Relaxed structures: F-43m AlP(100) on I4mm Pb2ZrTiO6(100) [perovskite (110)]

6 cells of AlP(100) on 2 of Pb2ZrTiO6(100), with [010] along [010]; the film is strained by +4.0% and +1.1% in the plane and −2.5% along its normal. The learned potential PET-MAD placed the film on the substrate, for up to three pairs of terminations. DFT then relaxed up to 6 Å on each side of the interface, with the rest of the substrate held and the rest of the film rigid, and the same atoms of each slab alone.

The strained slab of F-43m AlP(100) alone (42 Al and 42 P atoms), relaxed in r2SCAN+rVV10:
84
Lattice="5.683 0 0 0 16.5741 0 0 0 30.24" pbc="T T F"
Al 0.106 0.647 7.123
P 1.672 2.186 7.056
P 4.222 4.634 7.056
Al 0.107 6.172 7.122
P 1.673 7.711 7.055
P 4.222 10.158 7.056
Al 0.107 11.696 7.123
P 1.674 13.235 7.056
P 4.221 15.683 7.058
Al 2.947 0.648 8.428
Al 0.105 3.41 8.444
Al 2.948 6.173 8.427
Al 0.106 8.934 8.443
Al 2.948 11.697 8.427
Al 0.106 14.459 8.443
P 4.374 2.019 9.795
P 1.52 4.801 9.793
P 4.374 7.544 9.794
P 1.521 10.326 9.793
P 4.374 13.069 9.794
P 1.52 15.85 9.794
Al 0.106 0.648 11.134
Al 2.947 3.41 11.117
Al 0.106 6.173 11.134
Al 2.947 8.935 11.117
Al 0.106 11.697 11.134
Al 2.948 14.459 11.117
P 1.527 2.028 12.457
P 4.369 4.791 12.457
P 1.527 7.553 12.457
P 4.369 10.315 12.457
P 1.527 13.078 12.457
P 4.369 15.84 12.457
Al 2.948 0.647 13.789
Al 0.106 3.409 13.789
Al 2.948 6.172 13.789
Al 0.106 8.934 13.789
Al 2.948 11.697 13.789
Al 0.106 14.459 13.789
P 4.369 2.028 15.121
P 1.527 4.791 15.121
P 4.369 7.553 15.121
P 1.527 10.315 15.121
P 4.369 13.078 15.121
P 1.527 15.84 15.121
Al 0.106 0.647 16.453
Al 2.948 3.409 16.453
Al 0.106 6.172 16.453
Al 2.948 8.934 16.453
Al 0.106 11.697 16.453
Al 2.948 14.459 16.453
P 1.527 2.028 17.785
P 4.369 4.791 17.785
P 1.527 7.553 17.785
P 4.369 10.315 17.785
P 1.527 13.078 17.785
P 4.369 15.84 17.785
Al 2.949 0.65 19.126
Al 0.108 3.412 19.103
Al 2.949 6.175 19.126
Al 0.108 8.937 19.103
Al 2.949 11.7 19.126
Al 0.108 14.461 19.103
P 4.381 2.047 20.446
P 1.515 4.78 20.443
P 4.381 7.572 20.446
P 1.515 10.305 20.443
P 4.381 13.097 20.446
P 1.515 15.83 20.443
Al 0.108 0.649 21.797
Al 2.947 3.414 21.811
Al 0.108 6.173 21.797
Al 2.947 8.939 21.811
Al 0.108 11.698 21.797
Al 2.947 14.464 21.811
Al 0.098 3.406 23.032
Al 0.098 8.931 23.032
Al 0.098 14.455 23.032
P 1.667 1.881 23.169
P 4.228 4.947 23.171
P 1.667 7.406 23.169
P 4.228 10.472 23.171
P 1.667 12.931 23.169
P 4.228 15.996 23.171

The interface (42 Al, 84 O, 42 P, 28 Pb, 14 Ti and 14 Zr atoms), relaxed in r2SCAN+rVV10:
224
Lattice="5.683 0 0 0 16.5741 0 0 0 51.84" pbc="T T F"
O 4.354 2.398 6.537
O 4.354 10.685 6.537
O 1.814 6.647 6.576
O 1.814 14.934 6.576
Pb 3.121 4.222 7.26
Pb 3.121 12.509 7.26
Pb 2.779 0.2 7.536
Pb 2.779 8.487 7.536
O 5.481 4.531 7.668
Zr 0.247 6.495 7.711
O 5.481 12.818 7.668
Zr 0.247 14.782 7.711
O 0.293 0.46 7.767
Ti 5.592 2.329 7.803
O 0.293 8.747 7.767
Ti 5.592 10.616 7.803
O 1.728 2.713 8.652
O 1.727 11 8.652
O 4.044 6.805 8.914
O 4.044 15.092 8.914
O 4.578 2.457 9.295
O 1.276 6.538 9.35
O 4.578 10.744 9.295
O 1.276 14.825 9.35
O 2.655 0.429 10.371
Zr 2.811 2.402 10.403
Ti 2.923 6.496 10.4
O 2.655 8.716 10.371
Zr 2.811 10.689 10.403
Ti 2.923 14.783 10.4
Pb 0.16 0.108 10.548
O 3.03 4.661 10.476
Pb 0.16 8.395 10.548
O 3.03 12.948 10.476
Pb 5.585 4.305 10.6
Pb 5.585 12.592 10.6
O 1.379 2.637 11.935
O 4.304 2.637 11.935
O 1.462 6.78 11.852
O 4.221 6.78 11.852
O 1.379 10.924 11.935
O 4.304 10.924 11.935
O 1.462 15.067 11.852
O 4.221 15.067 11.852
Pb 2.841 0.069 13.314
O 0 0.53 13.314
Ti 0 2.364 13.314
Pb 2.841 4.212 13.314
O 0 4.537 13.314
Zr 0 6.49 13.314
Pb 2.841 8.356 13.314
O 0 8.818 13.314
Ti 0 10.651 13.314
Pb 2.841 12.499 13.314
O 0 12.823 13.314
Zr 0 14.777 13.314
O 1.379 2.637 14.693
O 4.304 2.637 14.693
O 1.379 10.924 14.693
O 4.304 10.924 14.693
O 1.462 6.78 14.777
O 4.221 6.78 14.777
O 1.462 15.067 14.777
O 4.221 15.067 14.777
Pb 0 0.069 16.156
O 2.841 0.393 16.156
Zr 2.841 2.346 16.156
Pb 0 4.212 16.156
O 2.841 4.674 16.156
Ti 2.841 6.507 16.156
Pb 0 8.356 16.156
O 2.841 8.68 16.156
Zr 2.841 10.633 16.156
Pb 0 12.499 16.156
O 2.841 12.961 16.156
Ti 2.841 14.794 16.156
O 1.462 6.78 17.535
O 4.221 6.78 17.535
O 1.462 15.067 17.535
O 4.221 15.067 17.535
O 1.379 2.637 17.618
O 4.304 2.637 17.618
O 1.379 10.924 17.618
O 4.304 10.924 17.618
Pb 2.841 0.069 18.997
O 0 0.53 18.997
Ti 0 2.364 18.997
Pb 2.841 4.212 18.997
O 0 4.537 18.997
Zr 0 6.49 18.997
Pb 2.841 8.356 18.997
O 0 8.818 18.997
Ti 0 10.651 18.997
Pb 2.841 12.499 18.997
O 0 12.823 18.997
Zr 0 14.777 18.997
O 1.379 2.637 20.376
O 4.304 2.637 20.376
O 4.194 6.762 20.446
O 1.379 10.924 20.376
O 4.304 10.924 20.376
O 1.563 15.066 20.364
O 1.429 6.771 20.482
O 4.327 15.021 20.581
O 2.792 4.683 21.749
O 2.868 8.696 21.708
O 2.74 12.954 21.741
Pb 0.101 0.159 21.826
Ti 2.784 6.481 21.802
Pb 5.571 8.379 21.8
Zr 2.889 10.669 21.799
Pb 0.165 12.661 21.779
O 2.881 0.371 21.9
Zr 2.848 2.35 21.855
Pb 5.646 4.221 21.873
Ti 2.872 14.837 21.852
O 1.293 14.97 23.054
O 4.272 6.739 23.172
O 1.36 2.603 23.335
O 4.236 2.774 23.302
O 1.473 6.817 23.283
O 4.314 10.681 23.347
O 1.393 10.832 23.334
O 4.014 14.831 23.429
O 5.394 0.494 24.192
Pb 2.598 8.629 24.336
Pb 3.085 12.805 24.433
O 5.502 12.834 24.54
Ti 0.052 10.639 24.569
Ti 0.03 2.296 24.659
Pb 2.837 4.325 24.713
O 0.038 4.552 24.73
Zr 5.546 6.518 24.677
O 0.094 8.755 24.704
Zr 0.106 14.792 24.709
Pb 3.176 0.217 24.903
O 0.972 1.805 26.107
O 3.998 6.546 26.124
O 4.719 15.543 26.26
O 0.383 10.969 26.375
P 3.725 2.675 26.577
P 2.045 14.043 26.573
P 2.712 7.374 26.743
Al 1.067 12.123 27.496
Al 1.784 1.724 27.665
Al 3.947 14.887 27.684
Al 4.826 4.221 27.978
Al 1.133 6.066 28.069
Al 3.781 8.956 28.142
P 2.673 10.843 28.95
P 5.464 13.52 28.991
P 2.775 16.472 28.991
P 5.682 7.994 29.091
P 0.193 2.52 29.243
P 2.973 5.151 29.273
Al 1.332 14.965 30.277
Al 4.302 1.113 30.39
Al 1.336 9.467 30.417
Al 4.131 12.185 30.394
Al 4.253 6.657 30.523
Al 1.545 3.832 30.604
P 5.605 10.834 31.746
P 2.749 13.595 31.716
P 5.671 16.292 31.744
P 2.926 2.429 31.85
P 0.024 5.267 31.802
P 2.79 8.083 31.757
Al 1.401 1.132 33.102
Al 4.242 3.894 33.102
Al 1.401 6.656 33.102
Al 4.242 9.419 33.102
Al 1.401 12.181 33.102
Al 4.242 14.943 33.102
P 5.663 2.513 34.434
P 2.822 5.275 34.434
P 5.663 8.037 34.434
P 2.822 10.8 34.434
P 5.663 13.562 34.434
P 2.822 16.325 34.434
Al 4.242 1.132 35.766
Al 1.401 3.894 35.766
Al 4.242 6.656 35.766
Al 1.401 9.419 35.766
Al 4.242 12.181 35.766
Al 1.401 14.943 35.766
P 2.822 2.513 37.098
P 5.663 5.275 37.098
P 2.822 8.037 37.098
P 5.663 10.8 37.098
P 2.822 13.562 37.098
P 5.663 16.325 37.098
Al 1.401 1.132 38.43
Al 4.242 3.894 38.43
Al 1.401 6.656 38.43
Al 4.242 9.419 38.43
Al 1.401 12.181 38.43
Al 4.242 14.943 38.43
P 5.663 2.512 39.735
P 5.663 8.037 39.735
P 5.663 13.562 39.735
P 2.819 5.272 39.779
P 2.819 10.796 39.779
P 2.819 16.321 39.779
Al 4.27 1.15 41.077
Al 1.372 3.869 41.085
Al 4.27 6.674 41.077
Al 1.372 9.394 41.085
Al 4.27 12.199 41.077
Al 1.372 14.919 41.085
P 2.824 2.507 42.412
P 5.66 5.276 42.443
P 2.824 8.031 42.412
P 5.66 10.8 42.443
P 2.824 13.556 42.412
P 5.66 16.325 42.443
Al 3.869 4.257 43.649
Al 3.869 9.782 43.649
Al 3.869 15.307 43.649
Al 1.781 0.759 43.651
Al 1.781 6.284 43.651
Al 1.781 11.808 43.651
P 2.791 5.235 45.329
P 2.791 10.76 45.329
P 2.791 16.285 45.329

The strained slab of F-43m AlP(100) alone (42 Al and 42 P atoms), relaxed in r2SCAN+rVV10:
84
Lattice="5.683 0 0 0 16.5741 0 0 0 33.6" pbc="T T F"
P 2.806 2.54 7.24
P 2.804 8.064 7.24
P 2.805 13.59 7.239
Al 1.787 1.498 8.892
Al 3.875 3.531 8.893
Al 1.785 7.022 8.892
Al 3.873 9.055 8.893
Al 1.786 12.547 8.892
Al 3.874 14.58 8.893
P 5.67 2.51 10.106
P 2.833 5.279 10.14
P 5.668 8.036 10.106
P 2.832 10.803 10.14
P 5.669 13.56 10.106
P 2.833 16.328 10.14
Al 4.27 1.121 11.477
Al 1.388 3.909 11.471
Al 4.269 6.645 11.477
Al 1.388 9.433 11.471
Al 4.269 12.171 11.477
Al 1.389 14.958 11.471
P 2.827 2.515 12.794
P 5.671 5.275 12.817
P 2.828 8.039 12.794
P 5.671 10.8 12.817
P 2.827 13.564 12.794
P 5.671 16.324 12.817
Al 1.408 1.131 14.136
Al 4.25 3.894 14.136
Al 1.408 6.656 14.136
Al 4.25 9.418 14.136
Al 1.408 12.181 14.136
Al 4.25 14.943 14.136
P 5.671 2.513 15.468
P 2.829 5.275 15.468
P 5.671 8.037 15.468
P 2.829 10.8 15.468
P 5.671 13.562 15.468
P 2.829 16.324 15.468
Al 4.25 1.131 16.8
Al 1.408 3.894 16.8
Al 4.25 6.656 16.8
Al 1.408 9.418 16.8
Al 4.25 12.181 16.8
Al 1.408 14.943 16.8
P 2.829 2.513 18.132
P 5.671 5.275 18.132
P 2.829 8.037 18.132
P 5.671 10.8 18.132
P 2.829 13.562 18.132
P 5.671 16.324 18.132
Al 1.408 1.131 19.464
Al 4.25 3.894 19.464
Al 1.408 6.656 19.464
Al 4.25 9.418 19.464
Al 1.408 12.181 19.464
Al 4.25 14.943 19.464
P 5.67 2.512 20.768
P 2.826 5.271 20.812
P 5.67 8.037 20.768
P 2.826 10.796 20.812
P 5.67 13.562 20.768
P 2.826 16.321 20.812
Al 4.278 1.149 22.11
Al 1.38 3.869 22.119
Al 4.278 6.674 22.11
Al 1.38 9.394 22.119
Al 4.278 12.199 22.11
Al 1.38 14.918 22.119
P 2.831 2.506 23.445
P 2.831 8.031 23.445
P 2.831 13.556 23.445
P 5.668 5.276 23.477
P 5.668 10.8 23.477
P 5.668 16.325 23.477
Al 1.789 0.759 24.684
Al 3.876 4.257 24.683
Al 1.789 6.284 24.684
Al 3.876 9.782 24.683
Al 1.789 11.808 24.684
Al 3.876 15.306 24.683
P 2.799 5.235 26.363
P 2.799 10.76 26.363
P 2.799 16.284 26.363
